Relaxed point defects in In2Ga4O9 (P-3c1)

Each is one defect in a periodic cell, named by the atoms that it adds and removes. Nearby atoms may have rearranged, and its site needn't be the most stable one. Unless it was free, the lattice is the bulk crystal's, which may come from another functional.

One interstitial In atom (Ga32In17O72, charge +3), loosely relaxed in r2SCAN:
121
Lattice="10.3154 0 0 5.1577 8.9334 0 0 0 13.8391" pbc="T T T"
Ga 10.345 2.966 0.246
Ga 7.71 7.425 0.247
Ga 12.89 7.476 0.247
O 4.251 1.567 0.979
O 6.835 2.894 0.985
O 4.388 4.467 0.977
O 1.954 0.138 1.147
O 9.219 1.624 1.146
O 9.752 4.577 1.146
O 11.79 6.158 1.147
O 9.403 7.133 1.146
O 4.299 7.171 1.148
O 7.086 0.209 1.159
O 1.797 2.692 1.159
O 6.589 6.031 1.161
In 10.315 0 1.893
In 7.841 4.528 1.893
In 12.789 4.527 1.893
In 10.316 8.813 1.893
In 5.156 2.98 2.272
Ga 2.463 1.428 2.667
Ga 7.846 1.423 2.665
Ga 10.315 5.956 2.654
Ga 5.162 6.087 2.67
O 3.536 0.021 3.44
O 8.529 3.054 3.441
O 3.407 5.861 3.44
O 11.077 1.436 3.466
O 6.038 1.513 3.508
O 3.445 2.947 3.506
O 5.985 4.476 3.507
O 11.246 4.459 3.468
O 8.553 5.899 3.468
O 11.147 7.512 3.467
O 6.019 7.558 3.466
O 13.848 8.878 3.466
Ga 10.294 2.98 4.334
Ga 12.904 7.427 4.333
Ga 7.748 7.463 4.334
Ga 5.159 2.977 4.82
In 0 0.001 5.022
In 7.773 4.49 4.999
In 12.856 4.488 5
In 10.317 8.89 4.999
O 9.459 1.748 5.775
O 11.845 2.849 5.79
O 9.69 4.331 5.779
O 6.859 6.185 5.788
O 12.035 6.228 5.778
O 9.22 7.31 5.778
O 14.389 7.318 5.774
O 7.099 8.802 5.775
O 12.242 8.834 5.789
O 4.358 1.667 5.926
O 6.693 2.941 5.927
O 4.423 4.325 5.926
Ga 2.566 1.472 6.693
Ga 7.759 1.487 6.693
Ga 5.149 5.976 6.692
Ga 10.315 5.956 6.668
Ga 10.322 2.97 7.191
Ga 7.726 7.442 7.191
Ga 12.897 7.454 7.19
Ga 5.158 2.978 7.446
O 3.216 0.121 8.043
O 8.403 0.131 8.033
O 1.07 1.591 8.033
O 8.603 2.725 8.043
O 10.956 4.6 8.027
O 3.654 6.088 8.042
O 8.821 6.079 8.027
O 6 7.212 8.033
O 11.169 7.188 8.027
O 6.252 1.578 8.097
O 3.399 2.73 8.097
O 5.824 4.625 8.096
In 7.781 4.477 8.829
In 12.864 4.5 8.829
In 10.302 8.89 8.828
In 0 0 8.861
Ga 2.546 1.489 9.545
Ga 7.753 1.46 9.545
Ga 5.175 5.984 9.545
Ga 10.316 5.955 9.55
O 4.331 1.4 10.313
O 6.937 3.049 10.313
O 4.206 4.483 10.313
O 1.652 0.003 10.394
O 9.487 1.428 10.394
O 12.045 3.038 10.369
O 9.401 4.47 10.383
O 6.925 5.916 10.369
O 12.059 5.905 10.383
O 4.335 7.5 10.394
O 9.487 7.49 10.383
O 11.978 8.912 10.369
Ga 5.157 2.978 10.912
Ga 10.315 2.979 11.208
Ga 7.739 7.444 11.209
Ga 12.893 7.443 11.209
In 7.745 4.467 11.871
In 12.889 4.473 11.872
In 5.158 8.932 11.895
In 10.312 8.925 11.872
O 6.107 1.724 12.555
O 3.599 2.782 12.552
O 5.77 4.424 12.556
O 8.822 2.885 12.724
O 10.999 4.332 12.743
O 8.568 6.176 12.743
O 13.721 6.197 12.725
O 11.381 7.359 12.743
O 8.402 8.784 12.725
O 11.151 1.719 12.75
O 6.229 7.349 12.751
O 13.567 8.797 12.751
Ga 2.567 1.461 13.546
Ga 7.768 1.492 13.545
Ga 5.139 5.978 13.547
Ga 5.157 2.975 13.575
Ga 10.316 5.956 13.559

One interstitial In atom (Ga32In17O72, charge +1), loosely relaxed in r2SCAN:
121
Lattice="10.3154 0 0 5.1577 8.9334 0 0 0 13.8391" pbc="T T T"
Ga 10.351 2.956 0.243
Ga 7.713 7.412 0.242
Ga 12.891 7.469 0.242
O 6.83 2.888 0.948
O 4.254 1.559 0.955
O 4.395 4.451 0.951
O 1.964 0.125 1.136
O 7.093 0.192 1.139
O 9.22 1.619 1.137
O 1.792 2.681 1.143
O 9.755 4.568 1.135
O 6.596 6.027 1.142
O 11.793 6.145 1.133
O 9.406 7.122 1.135
O 4.296 7.156 1.137
In 7.84 4.515 1.885
In 12.798 4.515 1.885
In 10.32 8.805 1.886
In 5.161 8.922 1.873
In 5.166 2.965 2.283
Ga 2.462 1.416 2.667
Ga 7.853 1.398 2.671
Ga 10.319 5.943 2.652
Ga 5.174 6.079 2.67
O 3.539 0.009 3.445
O 8.532 3.037 3.443
O 3.414 5.848 3.445
O 11.071 1.422 3.462
O 6.053 1.465 3.496
O 3.429 2.94 3.507
O 11.243 4.444 3.466
O 6.009 4.483 3.504
O 8.56 5.891 3.468
O 11.155 7.491 3.467
O 6.031 7.554 3.462
O 13.86 8.852 3.463
Ga 10.293 2.967 4.326
Ga 12.907 7.409 4.327
Ga 7.758 7.452 4.329
Ga 5.148 2.967 4.832
In 7.772 4.477 4.997
In 12.856 4.472 4.997
In 5.163 8.92 5.019
In 10.325 8.879 4.997
O 9.458 1.732 5.78
O 11.841 2.834 5.796
O 9.688 4.32 5.788
O 6.865 6.178 5.798
O 12.039 6.211 5.788
O 9.228 7.3 5.79
O 14.395 7.305 5.782
O 7.101 8.793 5.783
O 12.249 8.818 5.798
O 6.692 2.928 5.944
O 4.361 1.65 5.951
O 4.419 4.316 5.953
Ga 2.565 1.459 6.695
Ga 7.761 1.473 6.694
Ga 10.319 5.942 6.668
Ga 5.154 5.967 6.697
Ga 10.323 2.957 7.185
Ga 7.731 7.43 7.187
Ga 12.902 7.441 7.187
Ga 5.16 2.965 7.452
O 8.406 0.116 8.037
O 1.07 1.581 8.038
O 8.609 2.71 8.048
O 10.955 4.584 8.031
O 8.826 6.072 8.033
O 6.007 7.2 8.039
O 11.176 7.172 8.033
O 3.214 0.105 8.05
O 6.258 1.565 8.104
O 3.398 2.716 8.105
O 5.827 4.615 8.104
O 3.658 6.082 8.05
In 7.788 4.465 8.824
In 12.864 4.492 8.824
In 10.304 8.875 8.823
In 5.161 8.921 8.859
Ga 7.756 1.447 9.546
Ga 2.548 1.479 9.548
Ga 5.178 5.973 9.547
Ga 10.319 5.943 9.55
O 4.334 1.386 10.308
O 6.944 3.04 10.307
O 4.206 4.472 10.306
O 9.491 1.416 10.39
O 12.045 3.03 10.363
O 9.403 4.459 10.379
O 6.931 5.905 10.363
O 12.062 5.893 10.379
O 4.338 7.491 10.39
O 9.49 7.479 10.379
O 6.811 8.925 10.391
O 11.979 8.897 10.361
Ga 5.162 2.967 10.92
Ga 10.318 2.968 11.209
Ga 7.741 7.432 11.209
Ga 12.895 7.432 11.208
In 2.578 4.463 11.873
In 7.748 4.456 11.875
In 5.161 8.921 11.898
In 10.315 8.914 11.872
O 6.11 1.72 12.528
O 3.604 2.766 12.53
O 5.764 4.413 12.528
O 11.159 1.711 12.735
O 8.832 2.869 12.71
O 10.997 4.324 12.73
O 8.575 6.167 12.729
O 13.725 6.195 12.71
O 6.231 7.332 12.736
O 11.383 7.344 12.728
O 8.398 8.77 12.709
O 13.564 8.791 12.734
Ga 2.575 1.452 13.544
Ga 7.765 1.486 13.545
Ga 5.14 5.963 13.546
Ga 5.159 2.967 13.573
Ga 10.319 5.945 13.558

One interstitial In atom (Ga32In17O72, charge +2, atomic moments summing to 0.8 μB), loosely relaxed in r2SCAN:
121
Lattice="10.3154 0 0 5.1577 8.9334 0 0 0 13.8391" pbc="T T T"
Ga 10.348 2.966 0.246
Ga 7.709 7.422 0.246
Ga 12.888 7.478 0.246
O 4.251 1.568 0.967
O 6.833 2.895 0.971
O 4.389 4.467 0.966
O 1.958 0.137 1.143
O 9.218 1.627 1.142
O 9.753 4.577 1.143
O 11.789 6.158 1.143
O 9.402 7.132 1.142
O 4.296 7.169 1.143
O 7.086 0.207 1.15
O 1.794 2.693 1.151
O 6.591 6.032 1.152
In 0 0 1.884
In 7.841 4.527 1.89
In 12.79 4.527 1.891
In 10.315 8.813 1.89
In 5.157 2.978 2.279
Ga 2.461 1.429 2.669
Ga 7.846 1.418 2.667
Ga 10.315 5.956 2.655
Ga 5.165 6.088 2.67
O 3.536 0.022 3.445
O 8.528 3.052 3.444
O 3.409 5.859 3.445
O 11.072 1.436 3.464
O 6.042 1.499 3.509
O 3.434 2.951 3.509
O 5.994 4.484 3.51
O 11.242 4.458 3.47
O 8.554 5.902 3.47
O 11.15 7.508 3.469
O 6.022 7.562 3.464
O 13.851 8.872 3.464
Ga 10.291 2.98 4.331
Ga 12.905 7.424 4.331
Ga 7.75 7.465 4.332
Ga 5.158 2.979 4.828
In 0 0 5.021
In 7.772 4.492 5.001
In 12.855 4.485 5.001
In 10.32 8.89 5.001
O 9.457 1.746 5.779
O 11.841 2.847 5.794
O 9.688 4.332 5.786
O 6.86 6.189 5.794
O 12.036 6.226 5.784
O 9.222 7.312 5.785
O 14.391 7.318 5.779
O 7.098 8.805 5.78
O 12.244 8.833 5.794
O 4.36 1.665 5.942
O 6.694 2.944 5.942
O 4.419 4.326 5.943
Ga 2.564 1.472 6.695
Ga 7.759 1.486 6.695
Ga 5.15 5.977 6.695
Ga 10.315 5.956 6.668
Ga 10.322 2.97 7.189
Ga 7.726 7.443 7.189
Ga 12.898 7.454 7.189
Ga 5.158 2.978 7.45
O 3.214 0.119 8.047
O 8.403 0.129 8.036
O 1.068 1.592 8.037
O 8.605 2.723 8.048
O 10.953 4.599 8.03
O 3.655 6.091 8.047
O 8.822 6.082 8.031
O 6.002 7.213 8.038
O 11.172 7.186 8.031
O 6.253 1.577 8.102
O 3.397 2.729 8.103
O 5.824 4.627 8.101
In 7.783 4.477 8.826
In 12.862 4.502 8.826
In 10.302 8.888 8.826
In 0 0.001 8.861
Ga 2.545 1.489 9.547
Ga 7.753 1.459 9.547
Ga 5.175 5.985 9.547
Ga 10.316 5.956 9.551
O 4.33 1.398 10.312
O 6.939 3.051 10.311
O 4.204 4.485 10.311
O 1.651 0.002 10.394
O 9.487 1.428 10.394
O 12.044 3.04 10.366
O 9.401 4.47 10.382
O 6.927 5.916 10.367
O 12.059 5.905 10.382
O 4.335 7.502 10.394
O 9.487 7.491 10.382
O 11.977 8.91 10.366
Ga 5.157 2.978 10.916
Ga 10.315 2.98 11.21
Ga 7.739 7.443 11.21
Ga 12.892 7.443 11.21
In 0.001 -0.001 11.899
In 7.745 4.467 11.874
In 12.889 4.473 11.874
In 10.312 8.925 11.873
O 6.109 1.727 12.542
O 3.601 2.779 12.54
O 5.765 4.425 12.543
O 11.155 1.721 12.743
O 8.826 2.883 12.719
O 10.996 4.333 12.738
O 8.57 6.177 12.738
O 13.721 6.201 12.719
O 6.229 7.345 12.744
O 11.38 7.357 12.738
O 8.399 8.781 12.719
O 13.563 8.799 12.744
Ga 2.57 1.461 13.546
Ga 7.766 1.495 13.546
Ga 5.138 5.976 13.547
Ga 5.157 2.976 13.574
Ga 10.316 5.956 13.561

O in place of one Ga atom (Ga31In16O73, charge +1, atomic moments summing to 1.7 μB), loosely relaxed in r2SCAN:
120
Lattice="10.3154 0 0 5.1577 8.9334 0 0 0 13.8391" pbc="T T T"
Ga 12.876 7.417 0.227
Ga 7.728 7.459 0.213
Ga 5.165 2.975 0.26
Ga 10.301 2.964 0.268
O 1.946 0.128 1.082
O 7.014 0.097 1.061
O 4.081 1.612 1.128
O 9.217 1.56 1.147
O 1.719 2.734 1.13
O 9.62 4.57 1.139
O 6.626 6.123 1.109
O 11.794 6.05 1.096
O 4.27 7.188 1.123
O 9.447 7.179 1.115
O 6.926 2.721 1.158
O 4.534 4.589 1.156
In 2.589 4.469 1.893
In 7.677 4.537 1.857
In 5.193 8.877 1.906
In 10.262 8.917 1.925
Ga 7.666 1.297 2.445
Ga 2.616 1.496 2.582
Ga 5.142 5.931 2.646
Ga 10.267 6.016 2.563
O 0.919 1.251 3.402
O 6.018 1.436 3.435
O 11.231 4.574 3.404
O 11.152 7.51 3.439
O 8.647 0.008 3.453
O 3.401 3.039 3.46
O 8.959 3.062 3.498
O 6.166 4.437 3.455
O 8.545 5.867 3.459
O 13.699 5.869 3.458
O 5.962 7.465 3.471
O 8.667 8.917 3.453
O 10.206 3.051 3.753
Ga 5.182 2.983 4.304
Ga 12.9 7.422 4.326
Ga 7.705 7.456 4.326
In 10.298 0.087 4.978
In 12.83 4.409 4.97
In 10.316 8.92 4.976
In 7.804 4.52 5.066
O 6.71 2.874 5.742
O 4.335 1.729 5.79
O 4.495 4.332 5.752
O 6.873 6.218 5.801
O 12.041 6.177 5.785
O 9.218 7.335 5.794
O 14.391 7.359 5.77
O 7.069 8.806 5.799
O 12.227 8.791 5.803
O 9.467 1.623 6.047
O 11.905 2.874 6.005
O 9.604 4.39 6.005
Ga 5.131 5.968 6.624
Ga 2.621 1.426 6.708
Ga 7.689 1.476 6.706
Ga 10.307 5.987 6.708
Ga 5.155 3.005 7.155
Ga 10.284 2.989 7.188
Ga 7.717 7.442 7.197
Ga 12.891 7.437 7.175
O 3.24 0.123 8.047
O 6.199 1.62 8.017
O 3.441 2.756 8.037
O 5.814 4.613 8.007
O 3.648 6.06 8.02
O 5.979 7.212 8.038
O 11.166 7.214 8.033
O 8.338 0.107 8.093
O 1.097 1.609 8.128
O 8.548 2.728 8.13
O 10.96 4.607 8.126
O 8.795 6.119 8.103
In 10.287 0.017 8.83
In 7.727 4.492 8.848
In 5.161 0.007 8.851
In 12.889 4.472 8.86
Ga 5.148 5.975 9.508
Ga 2.533 1.487 9.564
Ga 7.739 1.527 9.565
Ga 10.308 5.944 9.556
O 6.801 0.03 10.385
O 9.482 1.437 10.407
O 4.308 1.45 10.366
O 6.877 3.045 10.397
O 12.069 3.042 10.417
O 4.23 4.485 10.372
O 9.375 4.471 10.412
O 6.89 5.901 10.375
O 12.062 5.915 10.39
O 9.496 7.507 10.387
O 14.631 7.506 10.366
O 6.803 8.918 10.383
Ga 5.129 2.993 11.209
Ga 10.31 2.984 11.224
Ga 7.735 7.44 11.19
Ga 12.887 7.458 11.193
In 5.154 0.008 11.894
In 7.718 4.469 11.897
In 12.883 4.476 11.905
In 5.158 8.927 11.887
O 5.996 1.736 12.735
O 11.141 1.726 12.732
O 3.654 2.877 12.723
O 8.802 2.874 12.732
O 5.813 4.337 12.746
O 10.962 4.326 12.732
O 8.573 6.198 12.714
O 13.74 6.19 12.719
O 6.225 7.333 12.701
O 11.379 7.333 12.706
O 8.397 8.813 12.7
O 13.546 8.79 12.702
Ga 7.741 1.482 13.505
Ga 10.306 5.945 13.543
Ga 2.566 1.493 13.553
Ga 5.149 5.968 13.572

O in place of one Ga atom (Ga31In16O73, charge -1), loosely relaxed in r2SCAN:
120
Lattice="10.3154 0 0 5.1577 8.9334 0 0 0 13.8391" pbc="T T T"
Ga 5.166 2.968 0.223
Ga 10.317 2.985 0.276
Ga 12.89 7.435 0.261
Ga 7.731 7.451 0.253
O 1.925 0.142 1.114
O 7.085 0.121 1.128
O 4.096 1.582 1.103
O 9.246 1.592 1.11
O 6.868 2.719 1.071
O 1.768 2.757 1.081
O 4.537 4.589 1.102
O 9.637 4.615 1.116
O 6.659 6.092 1.134
O 11.81 6.052 1.129
O 4.299 7.19 1.145
O 9.469 7.214 1.101
In 0 0 1.915
In 2.641 4.476 1.892
In 7.679 4.458 1.923
In 10.328 8.917 1.949
Ga 10.265 5.97 2.546
Ga 2.681 1.506 2.555
Ga 7.705 1.47 2.61
Ga 5.149 5.987 2.663
O 0.934 1.54 3.405
O 3.43 3.042 3.447
O 8.342 3.048 3.376
O 10.45 3.016 3.383
O 11.256 4.339 3.39
O 8.674 0.015 3.463
O 5.951 1.42 3.461
O 6.05 4.512 3.477
O 8.58 5.901 3.456
O 13.688 5.873 3.465
O 11.149 7.45 3.456
O 5.974 7.567 3.467
O 8.652 8.922 3.453
Ga 5.176 3.013 4.338
Ga 7.717 7.424 4.341
Ga 12.918 7.428 4.339
In 10.3 0.165 5.003
In 7.889 4.376 4.982
In 12.812 4.367 5.025
In 10.309 8.932 4.989
O 4.325 1.726 5.817
O 6.652 2.872 5.809
O 4.472 4.332 5.802
O 6.924 6.157 5.778
O 12.057 6.174 5.792
O 9.236 7.356 5.818
O 14.419 7.368 5.779
O 7.065 8.801 5.793
O 12.226 8.778 5.804
O 9.397 1.671 5.985
O 11.917 2.843 6
O 9.64 4.429 5.991
Ga 5.172 5.958 6.606
Ga 2.611 1.469 6.718
Ga 7.705 1.467 6.711
Ga 10.316 5.989 6.714
Ga 10.316 2.98 7.079
Ga 5.163 2.987 7.19
Ga 7.725 7.432 7.181
Ga 12.911 7.428 7.18
O 5.825 4.609 8.038
O 3.664 6.051 8.03
O 5.993 7.201 8.028
O 11.177 7.208 8.047
O 3.236 0.112 8.052
O 8.348 0.087 8.107
O 1.09 1.593 8.127
O 6.221 1.593 8.055
O 3.486 2.711 8.12
O 8.574 2.719 8.125
O 10.968 4.612 8.132
O 8.805 6.126 8.118
In 10.297 0.007 8.836
In 2.581 4.444 8.836
In 7.76 4.474 8.831
In 10.314 8.924 8.865
Ga 7.744 1.501 9.547
Ga 5.161 5.95 9.502
Ga 2.556 1.485 9.552
Ga 10.328 5.933 9.552
O 6.811 0.009 10.401
O 4.316 1.412 10.397
O 9.483 1.419 10.416
O 1.756 3.033 10.42
O 6.895 3.034 10.387
O 4.235 4.47 10.376
O 9.387 4.468 10.418
O 6.903 5.9 10.377
O 12.079 5.911 10.4
O 4.335 7.487 10.382
O 9.506 7.49 10.405
O 6.815 8.914 10.395
Ga 5.147 2.97 11.193
Ga 10.313 2.972 11.226
Ga 7.742 7.431 11.208
Ga 12.902 7.453 11.212
In 2.583 4.474 11.896
In 7.727 4.459 11.893
In 5.16 8.923 11.895
In 10.314 8.924 11.909
O 6.008 1.72 12.698
O 11.154 1.724 12.721
O 3.661 2.865 12.705
O 8.814 2.873 12.725
O 5.812 4.339 12.706
O 10.977 4.335 12.727
O 8.572 6.196 12.716
O 13.743 6.191 12.74
O 6.225 7.333 12.731
O 11.392 7.33 12.732
O 8.389 8.799 12.718
O 13.552 8.791 12.726
Ga 2.572 1.492 13.547
Ga 7.741 1.49 13.565
Ga 5.165 5.95 13.586
Ga 10.306 5.947 13.553

O in place of one Ga atom (Ga31In16O73, charge -3), loosely relaxed in r2SCAN:
120
Lattice="10.3154 0 0 5.1577 8.9334 0 0 0 13.8391" pbc="T T T"
Ga 5.142 2.973 0.214
Ga 7.732 7.424 0.218
Ga 10.299 2.977 0.268
Ga 12.893 7.429 0.257
O 1.925 0.098 1.048
O 9.229 1.569 1.047
O 6.842 2.711 1.033
O 7.06 0.116 1.092
O 4.055 1.612 1.113
O 1.719 2.764 1.106
O 4.489 4.587 1.084
O 9.629 4.62 1.056
O 6.658 6.05 1.078
O 11.819 6.043 1.109
O 4.307 7.195 1.107
O 9.487 7.234 1.062
In 5.144 0.037 1.931
In 7.691 4.429 1.892
In 2.593 4.464 1.936
In 5.168 8.928 1.924
Ga 10.231 6.073 2.546
Ga 7.704 1.469 2.622
Ga 5.146 5.95 2.642
Ga 2.563 1.459 2.659
O 8.393 3.02 3.295
O 0.881 1.288 3.354
O 5.926 1.441 3.445
O 6.042 4.476 3.439
O 13.699 5.866 3.447
O 8.502 5.951 3.36
O 5.948 7.469 3.45
O 11.153 7.542 3.44
O 13.787 8.926 3.443
O 3.368 3.036 3.468
O 11.153 4.703 3.46
O 8.66 8.885 3.455
Ga 5.18 3.022 4.33
Ga 7.663 7.396 4.319
Ga 12.928 7.425 4.322
O 10.357 4.564 4.75
In 10.329 0.221 4.939
In 8.027 4.309 4.88
In 12.766 4.35 5.011
In 10.308 8.916 4.976
O 4.318 1.714 5.795
O 6.662 2.86 5.791
O 4.456 4.324 5.788
O 6.957 6.121 5.755
O 12.137 6.199 5.809
O 9.268 7.3 5.811
O 14.46 7.398 5.758
O 7.087 8.77 5.802
O 12.22 8.78 5.805
O 9.387 1.68 5.993
O 11.903 2.81 6.018
Ga 5.201 5.96 6.547
O 9.11 4.385 6.614
Ga 10.337 5.892 6.598
Ga 2.623 1.445 6.709
Ga 7.697 1.443 6.724
Ga 10.309 2.917 7.136
Ga 5.183 2.975 7.163
Ga 7.755 7.419 7.164
Ga 12.936 7.408 7.164
O 3.253 0.122 8.043
O 6.205 1.567 8.038
O 5.872 4.588 8.013
O 3.713 6.028 8.008
O 6.017 7.184 8.005
O 11.202 7.176 8.031
O 8.354 0.028 8.109
O 1.092 1.562 8.141
O 3.503 2.705 8.104
O 11.031 4.598 8.053
O 8.59 2.554 8.244
O 8.823 6.268 8.252
In 7.874 4.457 8.622
In 2.618 4.443 8.821
In 5.139 8.901 8.834
In 10.331 8.887 8.844
Ga 2.58 1.466 9.538
Ga 5.216 5.916 9.466
Ga 10.348 5.952 9.507
Ga 7.75 1.474 9.592
O 9.425 4.444 10.342
O 6.936 5.884 10.342
O 4.331 1.398 10.382
O 9.512 1.375 10.449
O 1.773 3.019 10.393
O 6.89 3.017 10.367
O 4.254 4.452 10.357
O 12.098 5.894 10.373
O 4.364 7.452 10.369
O 9.551 7.501 10.433
O 6.834 8.896 10.376
O 11.985 8.917 10.398
Ga 5.163 2.948 11.181
Ga 10.326 2.961 11.211
Ga 7.764 7.414 11.175
Ga 12.93 7.428 11.206
In 7.726 4.45 11.804
In 2.596 4.453 11.881
In 5.183 8.906 11.907
In 10.325 8.907 11.914
O 6.004 1.706 12.677
O 11.168 1.721 12.714
O 3.652 2.844 12.698
O 8.808 2.876 12.682
O 5.812 4.325 12.681
O 10.989 4.319 12.689
O 8.583 6.174 12.68
O 13.751 6.177 12.708
O 6.236 7.3 12.687
O 11.407 7.302 12.713
O 8.397 8.791 12.694
O 13.555 8.775 12.703
Ga 10.314 5.922 13.535
Ga 2.568 1.471 13.581
Ga 7.74 1.486 13.553
Ga 5.166 5.935 13.568

O in place of one Ga atom (Ga31In16O73, charge -5), loosely relaxed in r2SCAN:
120
Lattice="10.3154 0 0 5.1577 8.9334 0 0 0 13.8391" pbc="T T T"
Ga 5.184 2.955 0.224
Ga 12.928 7.456 0.173
Ga 7.767 7.442 0.284
O 7.196 0.124 1.09
O 4.178 1.578 1.108
O 6.827 2.766 1.115
O 4.494 4.588 1.119
O 6.704 6.031 1.135
O 11.878 6.106 1.109
O 9.501 7.294 1.121
O 2.021 0.089 1.181
O 1.85 2.625 1.179
O 9.688 4.775 1.23
O 4.33 7.17 1.162
O 9.091 1.922 1.685
In 12.836 4.43 1.836
In 5.266 0.031 1.871
In 10.305 0.164 1.85
In 7.82 4.372 1.908
Ga 2.635 1.501 2.54
Ga 5.156 5.978 2.556
Ga 10.275 5.995 2.573
Ga 7.723 1.516 2.787
O 5.974 7.537 3.442
O 3.539 0.038 3.472
O 0.872 1.451 3.52
O 5.987 1.457 3.505
O 3.435 3.049 3.472
O 6.076 4.512 3.474
O 11.238 4.49 3.474
O 3.402 5.887 3.458
O 8.547 5.966 3.497
O 11.144 7.516 3.454
O 13.792 8.903 3.543
O 8.492 3.139 3.694
Ga 7.719 7.507 4.239
Ga 5.161 3.036 4.294
Ga 10.306 2.999 4.256
Ga 12.894 7.41 4.28
In 12.888 4.467 4.936
In 5.137 0.014 4.979
In 10.313 0.014 4.952
In 7.723 4.56 5.027
O 9.473 1.731 5.828
O 4.309 1.753 5.789
O 6.645 2.915 5.824
O 11.823 2.901 5.83
O 4.485 4.371 5.805
O 9.662 4.374 5.834
O 12.047 6.213 5.786
O 6.851 6.255 5.805
O 9.233 7.348 5.8
O 14.386 7.358 5.802
O 7.074 8.832 5.791
O 12.205 8.834 5.814
Ga 2.585 1.515 6.695
Ga 7.726 1.516 6.672
Ga 5.132 5.987 6.667
Ga 10.309 5.985 6.675
Ga 5.16 2.994 7.177
Ga 10.314 3.003 7.18
Ga 7.723 7.473 7.168
Ga 12.867 7.479 7.167
O 3.233 0.138 7.993
O 8.384 0.144 8.025
O 1.073 1.621 8.05
O 6.216 1.61 8.029
O 3.45 2.763 8.005
O 8.574 2.758 8.025
O 5.82 4.629 8.03
O 10.959 4.645 8.034
O 3.638 6.095 8.014
O 8.781 6.087 8.031
O 5.984 7.22 8.024
O 11.136 7.241 8.012
In 2.595 4.485 8.8
In 5.1 0.028 8.877
In 10.3 0.018 8.855
In 7.747 4.477 8.878
Ga 7.73 1.502 9.586
Ga 10.31 5.941 9.585
Ga 5.185 5.958 9.56
Ga 2.474 1.526 9.724
O 12.059 3.183 10.236
O 6.742 0.013 10.288
O 9.48 1.424 10.342
O 6.864 3.049 10.321
O 12.094 5.956 10.301
O 4.329 7.483 10.335
O 6.831 8.817 10.264
O 4.26 1.437 10.378
O 4.26 4.468 10.354
O 9.379 4.462 10.371
O 6.925 5.898 10.37
O 9.491 7.492 10.385
Ga 12.861 7.462 11.169
Ga 5.14 2.951 11.265
Ga 7.758 7.439 11.28
Ga 10.341 2.991 11.474
In 7.723 4.434 11.924
In 2.592 4.477 11.87
In 15.454 8.923 11.908
In 5.215 0.007 11.995
O 1.261 1.702 12.128
O 13.31 8.713 12.49
O 5.959 1.801 12.627
O 8.774 2.838 12.601
O 11.013 4.415 12.588
O 3.648 2.916 12.736
O 5.804 4.38 12.692
O 8.583 6.158 12.74
O 13.783 6.178 12.698
O 11.31 7.239 12.703
O 6.276 7.285 12.677
O 8.404 8.783 12.708
Ga 2.44 1.531 13.555
Ga 10.32 5.833 13.595
Ga 5.18 5.969 13.598
O 9.985 0.642 13.766
Ga 8.299 1.499 13.808

O in place of one Ga atom (Ga31In16O73, charge +2, atomic moments summing to 0.9 μB), loosely relaxed in r2SCAN:
120
Lattice="10.3154 0 0 5.1577 8.9334 0 0 0 13.8391" pbc="T T T"
Ga 12.87 7.418 0.225
Ga 7.721 7.464 0.222
Ga 5.16 2.978 0.255
Ga 10.301 2.964 0.268
O 1.936 0.142 1.105
O 7.003 0.095 1.053
O 4.082 1.611 1.119
O 1.719 2.736 1.138
O 6.614 6.139 1.124
O 11.785 6.052 1.101
O 4.266 7.193 1.123
O 9.433 7.163 1.122
O 9.215 1.569 1.162
O 6.922 2.721 1.156
O 4.537 4.595 1.152
O 9.629 4.556 1.169
In 7.672 4.545 1.834
In 2.599 4.477 1.883
In 5.18 8.885 1.905
In 10.249 8.904 1.915
Ga 7.649 1.286 2.436
Ga 2.633 1.519 2.567
Ga 5.15 5.955 2.632
Ga 10.281 5.989 2.577
O 0.906 1.336 3.437
O 6.011 1.426 3.427
O 6.173 4.449 3.447
O 11.271 4.544 3.416
O 11.147 7.507 3.438
O 3.497 0 3.453
O 8.653 0.021 3.451
O 3.421 3.047 3.457
O 9.008 3.053 3.471
O 8.549 5.859 3.464
O 13.711 5.893 3.454
O 5.968 7.513 3.472
O 10.16 3.052 3.958
Ga 5.194 2.977 4.287
Ga 12.896 7.442 4.327
Ga 7.719 7.468 4.322
In 10.285 0.071 5.012
In 2.572 4.449 4.962
In 10.326 8.92 4.977
In 7.765 4.538 5.06
O 6.727 2.863 5.72
O 4.529 4.334 5.747
O 4.344 1.725 5.789
O 6.868 6.235 5.797
O 12.044 6.183 5.779
O 9.225 7.335 5.79
O 14.392 7.35 5.784
O 7.073 8.812 5.787
O 12.241 8.791 5.797
O 9.627 4.379 5.937
O 9.483 1.675 5.984
O 11.977 2.922 6.057
Ga 5.135 5.966 6.648
Ga 2.648 1.396 6.707
Ga 7.723 1.475 6.694
Ga 10.331 5.991 6.694
Ga 5.169 2.999 7.141
Ga 10.289 2.961 7.219
Ga 7.721 7.429 7.195
Ga 12.894 7.444 7.185
O 6.208 1.62 8.01
O 3.426 2.763 8.007
O 5.811 4.603 8.008
O 3.646 6.056 8.025
O 5.985 7.203 8.041
O 11.16 7.203 8.039
O 3.243 0.108 8.052
O 8.341 0.116 8.092
O 1.097 1.584 8.108
O 8.559 2.734 8.107
O 10.953 4.594 8.092
O 8.795 6.074 8.058
In 5.167 0.007 8.848
In 10.284 0 8.843
In 7.714 4.475 8.861
In 12.877 4.477 8.862
Ga 5.137 5.966 9.524
Ga 2.521 1.473 9.578
Ga 7.734 1.508 9.558
Ga 10.302 5.946 9.559
O 6.789 0.022 10.389
O 9.476 1.435 10.403
O 4.298 1.45 10.353
O 6.878 3.033 10.393
O 12.057 3.037 10.403
O 4.221 4.474 10.369
O 9.374 4.469 10.402
O 6.885 5.894 10.374
O 12.053 5.907 10.387
O 9.476 7.499 10.377
O 14.624 7.499 10.373
O 6.791 8.912 10.39
Ga 5.127 2.987 11.208
Ga 10.301 2.98 11.223
Ga 7.723 7.432 11.198
Ga 12.878 7.454 11.195
In 5.142 0.003 11.892
In 7.714 4.464 11.896
In 12.874 4.472 11.903
In 15.463 8.927 11.893
O 5.984 1.737 12.726
O 11.137 1.726 12.736
O 3.646 2.878 12.72
O 8.798 2.874 12.738
O 5.81 4.339 12.744
O 10.954 4.324 12.738
O 8.564 6.189 12.723
O 13.729 6.191 12.719
O 6.223 7.334 12.705
O 11.37 7.33 12.704
O 8.388 8.81 12.71
O 13.538 8.794 12.707
Ga 2.564 1.497 13.549
Ga 7.727 1.485 13.496
Ga 10.3 5.949 13.545
Ga 5.141 5.968 13.565
